Relaxed surfaces of LaKRh2O6 (Pmn21)

Miller indices refer to the conventional cell with roughly a = 7.8 Å, b = 5.6 Å, c = 5.6 Å. A slab's termination, or an adsorbate's site, needn't be the most stable one. Unless it was free, the lattice is the bulk crystal's, which may come from another functional.

A (120) slab (8 K, 8 La, 48 O and 16 Rh atoms, net moment 15.9 μB), relaxed in r2SCAN:
80
Lattice="5.5505 0 0 0 16.6592 0 0 0 26.3642" pbc="T T F"
O 1.573 8.771 8.092
O 3.977 1.453 8.211
O 2.617 11.271 8.239
K 5.505 11.285 8.304
O 0.561 2.978 8.409
Rh 2.726 13.045 8.667
O 1.243 14.059 8.816
La 2.865 3.442 8.89
O 4.317 13.861 8.938
O 1.746 5.659 9.2
Rh 5.506 1.494 9.289
Rh 2.658 9.588 9.311
O 4.349 5.406 9.431
K 2.822 16.156 9.443
La 0.221 7.367 9.68
O 5.408 16.305 9.945
O 3.391 7.856 9.995
O 1.793 1.634 10.387
Rh 0.052 14.301 10.382
O 1.039 9.613 10.479
O 3.962 10.505 10.493
Rh 2.972 6.034 10.621
O 4.64 2.14 10.865
O 0.46 12.393 10.887
O 2.67 4.126 11.186
K 0.168 4.281 11.355
La 2.804 12.481 11.579
O 1.598 14.974 11.572
O 1.314 6.723 11.679
Rh 5.516 10.634 11.749
Rh 2.928 2.286 11.902
O 4.284 14.446 11.926
O 4.153 6.275 12.204
La 0.237 0.347 12.296
K 2.772 8.759 12.449
O 3.367 0.424 12.483
O 5.226 8.841 12.663
O 1.269 2.399 12.994
O 1.522 10.893 13.082
Rh 2.886 15.243 13.112
Rh 0.111 6.979 13.252
O 4.297 11.329 13.282
O 4.044 3.163 13.37
O 2.45 13.381 13.701
O 0.591 5.139 13.881
K 5.547 13.463 13.915
La 3.012 5.216 14.068
O 1.378 15.947 14.16
O 1.509 7.776 14.438
Rh 0.153 3.277 14.462
Rh 2.741 11.588 14.615
O 4.089 15.499 14.686
O 4.373 7.248 14.793
La 0.028 9.741 14.786
K 2.943 1.282 15.009
O 5.445 1.437 15.178
O 1.865 3.423 15.499
O 3.235 9.83 15.478
Rh 0.197 16.189 15.744
O 1.187 11.717 15.871
O 3.814 12.609 15.886
O 4.568 3.929 15.978
Rh 2.828 7.921 15.982
O 2.632 5.918 16.419
O 0.616 14.367 16.37
La 2.997 14.855 16.684
O 1.574 0.157 16.934
K 0.046 6.066 16.921
Rh 2.73 4.068 17.075
Rh 5.433 12.634 17.053
O 4.521 16.563 17.164
O 1.542 8.361 17.426
La 0.09 2.121 17.474
O 4.019 8.163 17.548
Rh 5.501 9.177 17.697
O 3.336 2.585 17.955
K 2.729 10.937 18.06
O 5.393 10.951 18.126
O 1.201 4.11 18.153
O 4.349 13.451 18.273

A (010) slab (4 K, 4 La, 24 O and 8 Rh atoms, net moment 8 μB), relaxed in r2SCAN:
40
Lattice="5.5505 0 0 0 7.8498 0 0 0 26.3245" pbc="T T F"
O 4.055 2.232 7.9
O 4.055 5.618 7.9
K 2.722 0 8.319
O 0.454 3.925 8.839
Rh 5.435 1.992 9.08
Rh 5.435 5.858 9.08
O 5.124 0 9.343
La 2.815 3.925 9.254
O 1.603 1.732 10.075
O 1.603 6.118 10.075
O 4.324 2.38 10.61
O 4.324 5.47 10.61
La 0.034 0 11.702
Rh 2.764 1.926 11.743
O 2.422 3.925 11.652
Rh 2.764 5.924 11.743
O 3.196 0 11.762
K 5.542 3.925 12.034
O 1.114 1.697 12.9
O 1.114 6.153 12.9
O 3.889 2.228 13.425
O 3.889 5.621 13.425
K 2.766 0 14.29
Rh 5.539 1.999 14.581
O 0.421 3.925 14.562
La 2.809 3.925 14.623
Rh 5.539 5.85 14.581
O 5.198 0 14.673
O 1.549 1.545 15.714
O 1.549 6.305 15.714
O 4.378 2.193 16.249
O 4.378 5.656 16.249
O 2.349 3.925 16.981
La 0.039 0 17.071
Rh 2.66 1.933 17.244
Rh 2.66 5.917 17.244
O 3.229 0 17.485
K 5.497 3.925 18.006
O 1.28 1.693 18.425
O 1.28 6.157 18.425

A (100) slab (4 K, 4 La, 24 O and 8 Rh atoms, net moment 8 μB), relaxed in r2SCAN with the first 14 atoms held:
40
Lattice="5.5505 0 0 0 5.5727 0 0 0 29.696" pbc="T T F"
O 1.149 2.556 13.388
O 1.529 5.423 13.447
Rh 2.77 1.427 13.707
Rh 5.545 4.146 13.708
O 4.304 0.15 13.967
O 3.925 3.017 14.026
O 2.448 1.276 15.67
K 5.529 1.522 15.67
O 0.439 4.134 15.67
La 2.813 4.417 15.67
O 3.925 3.017 17.313
O 4.304 0.15 17.372
Rh 2.77 1.427 17.633
Rh 5.545 4.146 17.631
K 5.491 1.506 7.656
O 2.636 1.21 7.793
O 0.295 4.184 7.815
La 2.645 4.42 8.069
O 3.871 3.073 9.48
O 4.428 0.247 9.602
Rh 2.776 1.408 9.753
Rh 5.541 4.134 9.753
O 1.095 2.473 9.958
O 1.638 5.308 9.96
La 0.03 1.156 11.729
O 5.291 4.249 11.744
O 3.186 1.444 11.752
K 2.777 4.037 11.786
O 1.521 5.438 17.94
O 1.171 2.584 17.975
O 3.282 1.459 19.573
O 5.166 4.393 19.581
La 0.078 1.214 19.651
K 2.714 4.077 19.703
O 1.21 2.587 21.25
O 1.386 5.515 21.429
Rh 2.83 1.326 21.481
Rh 5.462 4.097 21.478
O 4.064 2.824 21.849
O 4.268 0.083 21.862

A (001) slab (4 K, 4 La, 24 O and 8 Rh atoms, net moment 8 μB), relaxed in r2SCAN with the first 16 atoms held:
40
Lattice="5.5727 0 0 0 7.8498 0 0 0 26.3615" pbc="T T F"
O 1.276 3.925 11.515
K 4.05 0 11.82
Rh 1.427 1.962 11.836
Rh 1.427 5.888 11.836
La 4.417 3.925 11.879
O 1.438 0 12.281
O 3.017 2.281 12.991
O 3.017 5.568 12.991
O 0.15 2.223 13.37
O 0.15 5.627 13.37
O 4.297 0 14.29
Rh 4.146 1.963 14.611
K 1.522 3.925 14.595
Rh 4.146 5.887 14.611
La 1.156 0 14.654
O 4.134 3.925 15.056
O 0.142 1.821 7.934
O 0.142 6.029 7.934
O 3.832 0 8.717
K 1.502 3.925 8.794
La 1.355 0 9.142
Rh 4.328 1.916 9.126
Rh 4.328 5.934 9.126
O 4.436 3.925 9.512
O 2.64 1.847 10.211
O 2.64 6.003 10.211
O 5.546 1.462 10.584
O 5.546 6.388 10.584
O 2.485 1.692 15.598
O 2.485 6.158 15.598
O 5.358 1.765 16.24
O 5.358 6.085 16.24
Rh 1.608 1.942 17.308
La 4.365 3.925 17.335
Rh 1.608 5.908 17.308
O 1.184 3.925 17.362
O 1.445 0 17.65
K 4.288 0 18.003
O 3.06 2.237 18.412
O 3.06 5.613 18.412
